Relaxed crystal structures

Re4Al11 (P-1), relaxed in r2SCAN+rVV10:
{"group": "P-1", "cell": {"a": 5.119, "b": 5.16, "c": 8.927, "alpha": 90.82, "beta": 104.84, "gamma": 99.09}, "sites": [["Re", "2i", 0.157, 0.2775, 0.6041], ["Re", "2i", 0.3894, 0.3382, 0.1311], ["Al", "1a", 0, 0, 0], ["Al", "2i", 0.0953, 0.4944, 0.8723], ["Al", "2i", 0.2104, 0.0518, 0.336], ["Al", "2i", 0.2538, 0.7967, 0.638], ["Al", "2i", 0.3175, 0.5588, 0.3781], ["Al", "2i", 0.4647, 0.1447, 0.8717]]}

ReAl (P4/nmm), relaxed in r2SCAN+rVV10:
{"group": "P4/nmm", "origin": 2, "cell": {"a": 3.075, "c": 5.934}, "sites": [["Re", "2c", 0.25, 0.25, 0.6341], ["Al", "2c", 0.25, 0.25, 0.1278]]}

ReAl6 (Cmcm), relaxed in r2SCAN+rVV10:
{"group": "Cmcm", "cell": {"a": 7.583, "b": 6.563, "c": 8.973}, "sites": [["Re", "4c", 0, 0.4579, 0.25], ["Al", "8e", 0.3244, 0, 0], ["Al", "8f", 0, 0.1329, 0.1002], ["Al", "8g", 0.3193, 0.2928, 0.25]]}

ReAl6 (Cmcm), relaxed in PBE:
{"group": "Cmcm", "cell": {"a": 7.636, "b": 6.625, "c": 9.062}, "sites": [["Re", "4c", 0, 0.4558, 0.25], ["Al", "8e", 0.3246, 0, 0], ["Al", "8f", 0, 0.1313, 0.1004], ["Al", "8g", 0.3199, 0.2914, 0.25]]}

ReAlB (Cmcm), relaxed in r2SCAN+rVV10:
{"group": "Cmcm", "cell": {"a": 3.027, "b": 13.927, "c": 3.156}, "sites": [["Re", "4c", 0, 0.4038, 0.25], ["Al", "4c", 0, 0.1993, 0.25], ["B", "4c", 0, 0.033, 0.25]]}

Re2CuAl2 (I4/mmm), relaxed in r2SCAN+rVV10:
{"group": "I4/mmm", "cell": {"a": 2.956, "c": 15.64}, "sites": [["Cu", "2a", 0, 0, 0], ["Re", "4e", 0, 0, 0.2], ["Al", "4e", 0, 0, 0.4047]]}

ReCuAl (P4/nmm), relaxed in r2SCAN+rVV10:
{"group": "P4/nmm", "origin": 2, "cell": {"a": 2.984, "c": 8.835}, "sites": [["Cu", "2c", 0.25, 0.25, 0.0761], ["Al", "2c", 0.25, 0.25, 0.7696], ["Re", "2c", 0.25, 0.25, 0.412]]}

ReAgAl (P4/nmm), relaxed in PBE:
{"group": "P4/nmm", "origin": 2, "cell": {"a": 2.972, "c": 10.66}, "sites": [["Ag", "2c", 0.25, 0.25, 0.0975], ["Al", "2c", 0.25, 0.25, 0.7296], ["Re", "2c", 0.25, 0.25, 0.4245]]}

ReCu3Al2 (P4/nmm), relaxed in r2SCAN+rVV10:
{"group": "P4/nmm", "origin": 2, "cell": {"a": 2.991, "c": 16.964}, "sites": [["Cu", "2c", 0.25, 0.25, 0.04], ["Al", "2c", 0.25, 0.25, 0.88], ["Cu", "2c", 0.25, 0.25, 0.2], ["Cu", "2c", 0.25, 0.25, 0.7208], ["Al", "2c", 0.25, 0.25, 0.3597], ["Re", "2c", 0.25, 0.25, 0.5457]]}

Re2Cu8Al5 (I4/mmm), relaxed in r2SCAN+rVV10:
{"group": "I4/mmm", "cell": {"a": 2.991, "c": 42.102}, "sites": [["Al", "2a", 0, 0, 0], ["Cu", "4e", 0, 0, 0.4676], ["Cu", "4e", 0, 0, 0.0644], ["Al", "4e", 0, 0, 0.4031], ["Cu", "4e", 0, 0, 0.1291], ["Cu", "4e", 0, 0, 0.339], ["Al", "4e", 0, 0, 0.1934], ["Re", "4e", 0, 0, 0.2684]]}

Re2Cu8Al5 (I4/mmm), relaxed in r2SCAN+rVV10:
{"group": "I4/mmm", "cell": {"a": 2.975, "c": 42.814}, "sites": [["Al", "2a", 0, 0, 0], ["Cu", "4e", 0, 0, 0.4677], ["Cu", "4e", 0, 0, 0.0635], ["Cu", "4e", 0, 0, 0.4058], ["Al", "4e", 0, 0, 0.1263], ["Cu", "4e", 0, 0, 0.3393], ["Al", "4e", 0, 0, 0.1947], ["Re", "4e", 0, 0, 0.2685]]}

Re2Cu8Al5 (P-3m1), relaxed in r2SCAN+rVV10:
{"group": "P-3m1", "cell": {"a": 4.15, "c": 12.836}, "sites": [["Al", "1a", 0, 0, 0], ["Cu", "2d", "1/3", "2/3", 0.0609], ["Cu", "2d", "1/3", "2/3", 0.8676], ["Cu", "2c", 0, 0, 0.192], ["Al", "2d", "1/3", "2/3", 0.2553], ["Cu", "2d", "1/3", "2/3", 0.6751], ["Al", "2c", 0, 0, 0.3894], ["Re", "2d", "1/3", "2/3", 0.4689]]}
